Relaxed structures from a DFT study of the etch step (*Ge)2(*GeH)GeF + HF(g) + H2O(g) → (*Ge)(*GeH)GeF2 + *GeH + H2O(g) (HF breaking the Ge-Ge back bond, with H2O as the proton's relay) on Ge(100)-(2×1), with one H on each dimer atom

They can include metastable forms, forms that only their symmetry keeps from distorting, and reference structures, such as a clean host or a free molecule. Many lattices were held, and may come from another functional. Learned potentials proposed many of the starting structures, and made any amorphous part.

A slab (2 F, 56 Ge, 26 H and 1 O atoms), relaxed in r2SCAN+rVV10 with the first 32 atoms held:
85
Lattice="11.3135 0 0 0 11.3135 0 0 0 27.5" pbc="T T F"
H 3.677 0.849 6.007
H 9.331 0.846 6
H 4.808 1.98 6.007
H 10.467 1.982 6
H 0.846 3.674 6
H 6.505 3.677 6.007
H 1.982 4.811 6
H 7.637 4.808 6.007
H 3.674 6.503 6
H 9.334 6.505 6.007
H 4.811 7.639 6
H 10.465 7.637 6.007
H 0.849 9.334 6.007
H 6.503 9.331 6
H 1.98 10.465 6.007
H 7.639 10.467 6
Ge 2.828 0 6.937
Ge 8.485 0 6.937
Ge 0 2.828 6.937
Ge 5.657 2.828 6.937
Ge 2.828 5.657 6.937
Ge 8.485 5.657 6.937
Ge 0 8.485 6.937
Ge 5.657 8.485 6.937
Ge 1.414 1.414 8.352
Ge 7.071 1.414 8.352
Ge 4.243 4.243 8.352
Ge 9.899 4.243 8.352
Ge 1.414 7.071 8.352
Ge 7.071 7.071 8.352
Ge 4.243 9.899 8.352
Ge 9.899 9.899 8.352
Ge 11.291 0.025 9.763
Ge 8.508 2.809 9.768
Ge 2.804 2.852 9.763
Ge 0.015 5.635 9.763
Ge 5.638 5.678 9.764
Ge 2.854 8.462 9.763
Ge 8.465 8.501 9.767
Ge 5.68 11.289 9.76
Ge 4.244 1.414 11.087
Ge 7.074 4.246 11.104
Ge 9.895 7.065 11.109
Ge 1.417 9.9 11.088
Ge 9.901 1.416 11.269
Ge 1.402 4.24 11.26
Ge 4.248 7.069 11.262
Ge 7.073 9.901 11.261
Ge 2.831 0.001 12.457
Ge 5.663 2.819 12.459
Ge 8.485 5.648 12.5
Ge 0.004 8.489 12.456
Ge 8.485 0 12.726
Ge 11.307 2.833 12.745
Ge 2.816 5.661 12.708
Ge 5.661 8.489 12.73
Ge 1.498 1.329 14.021
Ge 6.996 1.493 14.029
Ge 4.285 4.142 13.992
Ge 1.331 7.149 14.011
Ge 9.986 9.823 14.014
Ge 4.161 9.982 14.02
Ge 9.823 4.324 14.076
Ge 7.168 7.026 14.057
Ge 6.183 5.089 15.203
Ge 5.13 0.526 15.287
Ge 3.357 2.289 15.291
Ge 7.967 3.324 15.336
Ge 10.813 6.192 15.318
Ge 9.056 7.965 15.306
Ge 2.3 9.008 15.277
Ge 0.534 10.78 15.283
H 5.509 0.143 16.738
H 2.978 2.691 16.734
H 11.26 5.842 16.749
H 8.675 8.407 16.739
H 2.684 8.625 16.726
H 0.151 11.16 16.732
H 8.279 2.918 16.787
F 5.545 5.53 16.834
F 8.621 5.592 17.362
H 8.026 6.112 17.938
H 6.203 6.49 18.11
H 6.941 7.787 18.533
O 6.922 6.835 18.675

A slab (2 F, 56 Ge, 26 H and 1 O atoms), relaxed in r2SCAN+rVV10 with the first 32 atoms held:
85
Lattice="11.3135 0 0 0 11.3135 0 0 0 27.5" pbc="T T F"
H 3.677 0.849 6.007
H 9.331 0.846 6
H 4.808 1.98 6.007
H 10.467 1.982 6
H 0.846 3.674 6
H 6.505 3.677 6.007
H 1.982 4.811 6
H 7.637 4.808 6.007
H 3.674 6.503 6
H 9.334 6.505 6.007
H 4.811 7.639 6
H 10.465 7.637 6.007
H 0.849 9.334 6.007
H 6.503 9.331 6
H 1.98 10.465 6.007
H 7.639 10.467 6
Ge 2.828 0 6.937
Ge 8.485 0 6.937
Ge 0 2.828 6.937
Ge 5.657 2.828 6.937
Ge 2.828 5.657 6.937
Ge 8.485 5.657 6.937
Ge 0 8.485 6.937
Ge 5.657 8.485 6.937
Ge 1.414 1.414 8.352
Ge 7.071 1.414 8.352
Ge 4.243 4.243 8.352
Ge 9.899 4.243 8.352
Ge 1.414 7.071 8.352
Ge 7.071 7.071 8.352
Ge 4.243 9.899 8.352
Ge 9.899 9.899 8.352
Ge 5.67 0.003 9.755
Ge 11.289 0.021 9.761
Ge 2.817 2.849 9.772
Ge 8.5 2.805 9.768
Ge 0.035 5.629 9.769
Ge 5.632 5.675 9.764
Ge 2.852 8.452 9.761
Ge 8.471 8.497 9.758
Ge 4.25 1.428 11.127
Ge 7.054 4.232 11.106
Ge 9.904 7.055 11.097
Ge 1.414 9.89 11.078
Ge 7.074 9.923 11.21
Ge 9.898 1.417 11.262
Ge 1.441 4.244 11.283
Ge 4.255 7.072 11.27
Ge 2.826 11.293 12.448
Ge 5.673 2.833 12.535
Ge 8.469 5.644 12.456
Ge 0.01 8.472 12.455
Ge 0.002 2.829 12.719
Ge 5.654 8.554 12.667
Ge 8.49 11.284 12.705
Ge 2.857 5.668 12.778
Ge 7.197 7.125 13.904
Ge 1.454 1.287 13.984
Ge 7 1.418 14.045
Ge 9.826 4.335 14.013
Ge 1.332 7.155 14.041
Ge 9.979 9.794 14.009
Ge 4.152 9.967 14.02
Ge 4.267 4.088 14.127
H 6.25 6.182 14.676
Ge 5.096 0.492 15.308
Ge 3.27 2.196 15.306
Ge 8.158 3.147 15.342
Ge 10.777 6.191 15.297
Ge 9.011 7.955 15.29
Ge 2.294 9.017 15.296
Ge 0.508 10.763 15.272
Ge 6.047 4.342 15.876
O 5.599 8.364 16.345
H 2.832 2.557 16.737
H 8.679 2.649 16.708
H 11.147 5.796 16.744
H 5.751 7.47 16.696
H 8.606 8.339 16.726
H 0.117 11.177 16.71
H 5.473 0.099 16.753
H 2.652 8.653 16.751
F 6.118 5.718 17.001
F 5.476 3.188 17.1
H 5.666 8.95 17.105

A slab (2 F, 56 Ge, 26 H and 1 O atoms), relaxed in r2SCAN+rVV10 with the first 32 atoms held:
85
Lattice="11.3135 0 0 0 11.3135 0 0 0 27.5" pbc="T T F"
H 3.677 0.849 6.007
H 9.331 0.846 6
H 4.808 1.98 6.007
H 10.467 1.982 6
H 0.846 3.674 6
H 6.505 3.677 6.007
H 1.982 4.811 6
H 7.637 4.808 6.007
H 3.674 6.503 6
H 9.334 6.505 6.007
H 4.811 7.639 6
H 10.465 7.637 6.007
H 0.849 9.334 6.007
H 6.503 9.331 6
H 1.98 10.465 6.007
H 7.639 10.467 6
Ge 2.828 0 6.937
Ge 8.485 0 6.937
Ge 0 2.828 6.937
Ge 5.657 2.828 6.937
Ge 2.828 5.657 6.937
Ge 8.485 5.657 6.937
Ge 0 8.485 6.937
Ge 5.657 8.485 6.937
Ge 1.414 1.414 8.352
Ge 7.071 1.414 8.352
Ge 4.243 4.243 8.352
Ge 9.899 4.243 8.352
Ge 1.414 7.071 8.352
Ge 7.071 7.071 8.352
Ge 4.243 9.899 8.352
Ge 9.899 9.899 8.352
Ge 11.286 0.022 9.763
Ge 2.81 2.849 9.763
Ge 8.506 2.802 9.765
Ge 0.021 5.636 9.758
Ge 5.635 5.682 9.762
Ge 2.849 8.467 9.764
Ge 8.461 8.508 9.766
Ge 5.68 11.293 9.764
Ge 4.245 1.416 11.099
Ge 7.067 4.239 11.092
Ge 9.903 7.071 11.092
Ge 1.409 9.9 11.094
Ge 9.884 1.398 11.27
Ge 1.411 4.241 11.252
Ge 4.258 7.088 11.26
Ge 7.073 9.906 11.267
Ge 2.823 0.002 12.459
Ge 5.665 2.826 12.476
Ge 8.492 5.645 12.452
Ge 11.309 8.488 12.466
Ge 11.308 2.816 12.705
Ge 2.831 5.671 12.693
Ge 5.663 8.507 12.738
Ge 8.475 11.298 12.761
Ge 1.479 1.336 14.006
Ge 4.273 4.159 14.001
Ge 9.833 4.306 14.004
Ge 7.198 7.028 14.002
Ge 1.342 7.139 14.001
Ge 9.975 9.794 14.05
Ge 4.162 10.007 14.031
Ge 6.97 1.478 14.06
Ge 6.215 5.113 15.15
Ge 5.081 0.564 15.324
Ge 3.315 2.318 15.281
Ge 7.982 3.336 15.287
Ge 10.822 6.144 15.268
Ge 9.067 7.907 15.318
Ge 2.288 9.018 15.258
Ge 0.522 10.79 15.285
F 6.971 9.786 15.765
H 6.429 9.195 16.34
H 2.903 2.74 16.709
H 11.232 5.736 16.702
H 2.665 8.633 16.721
H 0.171 11.166 16.743
H 5.367 0.253 16.806
H 8.32 3.03 16.762
F 5.791 5.658 16.827
H 8.746 8.192 16.796
H 5.69 7.349 17.106
H 4.633 8.487 17.074
O 5.579 8.321 17.181

A slab (2 F, 56 Ge, 26 H and 1 O atoms), relaxed in r2SCAN+rVV10 with the first 32 atoms held:
85
Lattice="11.3135 0 0 0 11.3135 0 0 0 27.5" pbc="T T F"
H 3.677 0.849 6.007
H 9.331 0.846 6
H 4.808 1.98 6.007
H 10.467 1.982 6
H 0.846 3.674 6
H 6.505 3.677 6.007
H 1.982 4.811 6
H 7.637 4.808 6.007
H 3.674 6.503 6
H 9.334 6.505 6.007
H 4.811 7.639 6
H 10.465 7.637 6.007
H 0.849 9.334 6.007
H 6.503 9.331 6
H 1.98 10.465 6.007
H 7.639 10.467 6
Ge 2.828 0 6.937
Ge 8.485 0 6.937
Ge 0 2.828 6.937
Ge 5.657 2.828 6.937
Ge 2.828 5.657 6.937
Ge 8.485 5.657 6.937
Ge 0 8.485 6.937
Ge 5.657 8.485 6.937
Ge 1.414 1.414 8.352
Ge 7.071 1.414 8.352
Ge 4.243 4.243 8.352
Ge 9.899 4.243 8.352
Ge 1.414 7.071 8.352
Ge 7.071 7.071 8.352
Ge 4.243 9.899 8.352
Ge 9.899 9.899 8.352
Ge 11.292 0.024 9.763
Ge 2.809 2.849 9.765
Ge 8.508 2.806 9.765
Ge 0.024 5.633 9.762
Ge 5.631 5.68 9.763
Ge 2.847 8.465 9.765
Ge 8.466 8.503 9.762
Ge 5.679 11.293 9.759
Ge 4.248 1.416 11.098
Ge 7.068 4.244 11.094
Ge 9.907 7.073 11.094
Ge 1.413 9.903 11.097
Ge 9.905 1.418 11.266
Ge 1.418 4.244 11.262
Ge 4.233 7.064 11.264
Ge 7.075 9.902 11.251
Ge 2.832 0 12.463
Ge 5.656 2.837 12.473
Ge 8.493 5.652 12.457
Ge 0.01 8.482 12.467
Ge 0.016 2.829 12.732
Ge 2.818 5.656 12.742
Ge 5.65 8.489 12.704
Ge 8.491 11.308 12.716
Ge 1.507 1.333 14.032
Ge 6.996 1.476 14.009
Ge 4.279 4.139 14.045
Ge 9.843 4.333 14.023
Ge 7.165 7.026 13.996
Ge 1.321 7.14 14.043
Ge 9.979 9.817 14.011
Ge 4.169 9.975 14.016
Ge 6.241 5.087 15.166
Ge 5.142 0.512 15.283
Ge 3.37 2.266 15.322
Ge 8.002 3.316 15.264
Ge 10.772 6.197 15.312
Ge 9.013 7.963 15.282
Ge 2.292 9.021 15.272
Ge 0.522 10.788 15.28
F 2.294 5.15 16.133
H 5.542 0.111 16.722
H 8.319 2.997 16.742
H 8.597 8.362 16.716
H 2.672 8.686 16.742
H 0.147 11.156 16.734
H 3.014 2.601 16.782
H 11.086 5.84 16.776
F 5.913 5.538 16.891
H 2.77 5.573 16.888
H 4.498 6.019 17.66
O 3.577 6.21 17.938
H 3.475 7.167 17.867

A slab (2 F, 56 Ge, 26 H and 1 O atoms), relaxed in r2SCAN+rVV10 with the first 32 atoms held:
85
Lattice="11.3135 0 0 0 11.3135 0 0 0 27.5" pbc="T T F"
H 3.677 0.849 6.007
H 9.331 0.846 6
H 4.808 1.98 6.007
H 10.467 1.982 6
H 0.846 3.674 6
H 6.505 3.677 6.007
H 1.982 4.811 6
H 7.637 4.808 6.007
H 3.674 6.503 6
H 9.334 6.505 6.007
H 4.811 7.639 6
H 10.465 7.637 6.007
H 0.849 9.334 6.007
H 6.503 9.331 6
H 1.98 10.465 6.007
H 7.639 10.467 6
Ge 2.828 0 6.937
Ge 8.485 0 6.937
Ge 0 2.828 6.937
Ge 5.657 2.828 6.937
Ge 2.828 5.657 6.937
Ge 8.485 5.657 6.937
Ge 0 8.485 6.937
Ge 5.657 8.485 6.937
Ge 1.414 1.414 8.352
Ge 7.071 1.414 8.352
Ge 4.243 4.243 8.352
Ge 9.899 4.243 8.352
Ge 1.414 7.071 8.352
Ge 7.071 7.071 8.352
Ge 4.243 9.899 8.352
Ge 9.899 9.899 8.352
Ge 11.288 0.024 9.762
Ge 8.503 2.807 9.768
Ge 2.81 2.851 9.766
Ge 0.023 5.636 9.761
Ge 5.633 5.677 9.763
Ge 2.85 8.462 9.763
Ge 8.46 8.512 9.763
Ge 5.677 11.299 9.764
Ge 4.246 1.421 11.107
Ge 7.065 4.243 11.102
Ge 9.902 7.077 11.087
Ge 1.416 9.904 11.088
Ge 9.897 1.416 11.268
Ge 1.414 4.243 11.26
Ge 4.244 7.068 11.263
Ge 7.072 9.913 11.262
Ge 5.662 2.832 12.494
Ge 8.491 5.659 12.453
Ge 0.002 8.491 12.457
Ge 2.828 11.312 12.459
Ge 8.481 0.009 12.742
Ge 0.003 2.83 12.724
Ge 2.824 5.656 12.728
Ge 5.651 8.499 12.711
Ge 1.493 1.331 14.017
Ge 9.818 4.321 14.017
Ge 7.17 7.031 13.993
Ge 1.332 7.156 14.018
Ge 9.984 9.82 14.021
Ge 4.164 9.985 14.017
Ge 6.987 1.492 14.068
Ge 4.288 4.15 14.053
Ge 6.226 5.129 15.201
Ge 5.125 0.505 15.319
Ge 3.352 2.262 15.308
Ge 7.991 3.345 15.324
Ge 10.786 6.183 15.277
Ge 9.026 7.957 15.286
Ge 2.305 9.012 15.281
Ge 0.535 10.78 15.283
H 5.481 0.058 16.747
H 2.91 2.644 16.74
H 11.169 5.801 16.728
H 8.628 8.335 16.73
H 2.687 8.628 16.729
H 0.155 11.163 16.732
H 8.401 3.026 16.772
F 5.788 5.764 16.834
F 5.727 2.679 17.383
H 5.218 3.28 17.96
H 4.849 5.108 18.122
H 3.556 4.378 18.569
O 4.51 4.396 18.7

A slab (2 F, 56 Ge, 26 H and 1 O atoms), relaxed in r2SCAN+rVV10 with the first 32 atoms held:
85
Lattice="11.3135 0 0 0 11.3135 0 0 0 27.5" pbc="T T F"
H 3.677 0.849 6.007
H 9.331 0.846 6
H 4.808 1.98 6.007
H 10.467 1.982 6
H 0.846 3.674 6
H 6.505 3.677 6.007
H 1.982 4.811 6
H 7.637 4.808 6.007
H 3.674 6.503 6
H 9.334 6.505 6.007
H 4.811 7.639 6
H 10.465 7.637 6.007
H 0.849 9.334 6.007
H 6.503 9.331 6
H 1.98 10.465 6.007
H 7.639 10.467 6
Ge 2.828 0 6.937
Ge 8.485 0 6.937
Ge 0 2.828 6.937
Ge 5.657 2.828 6.937
Ge 2.828 5.657 6.937
Ge 8.485 5.657 6.937
Ge 0 8.485 6.937
Ge 5.657 8.485 6.937
Ge 1.414 1.414 8.352
Ge 7.071 1.414 8.352
Ge 4.243 4.243 8.352
Ge 9.899 4.243 8.352
Ge 1.414 7.071 8.352
Ge 7.071 7.071 8.352
Ge 4.243 9.899 8.352
Ge 9.899 9.899 8.352
Ge 11.288 0.028 9.762
Ge 8.506 2.81 9.767
Ge 2.8 2.855 9.761
Ge 0.015 5.637 9.761
Ge 5.636 5.68 9.763
Ge 2.85 8.467 9.765
Ge 8.461 8.505 9.765
Ge 5.678 11.292 9.76
Ge 4.238 1.415 11.084
Ge 7.073 4.25 11.102
Ge 9.893 7.069 11.101
Ge 1.41 9.904 11.091
Ge 9.895 1.416 11.268
Ge 1.401 4.243 11.259
Ge 4.245 7.071 11.262
Ge 7.07 9.901 11.26
Ge 5.656 2.822 12.45
Ge 2.825 0.005 12.458
Ge 8.485 5.656 12.489
Ge 11.312 8.488 12.457
Ge 11.304 2.834 12.736
Ge 2.811 5.665 12.708
Ge 5.656 8.493 12.728
Ge 8.483 11.308 12.726
Ge 1.49 1.334 14.02
Ge 6.987 1.49 14.014
Ge 4.28 4.144 13.986
Ge 7.172 7.037 14.045
Ge 1.325 7.15 14.013
Ge 9.978 9.813 14.02
Ge 4.157 9.986 14.021
Ge 9.825 4.328 14.061
Ge 6.192 5.093 15.168
Ge 5.128 0.532 15.286
Ge 3.354 2.293 15.287
Ge 7.967 3.324 15.303
Ge 10.809 6.187 15.318
Ge 9.048 7.959 15.324
Ge 2.297 9.01 15.277
Ge 0.529 10.781 15.28
H 5.514 0.165 16.739
H 2.977 2.697 16.73
H 11.266 5.825 16.742
H 2.68 8.628 16.726
H 0.149 11.162 16.73
H 8.266 2.928 16.761
F 5.589 5.498 16.828
H 8.659 8.387 16.752
F 8.721 5.577 17.478
H 8.073 5.329 18.161
H 6.22 5.105 18.351
O 6.891 4.946 19.046
H 6.719 5.604 19.727
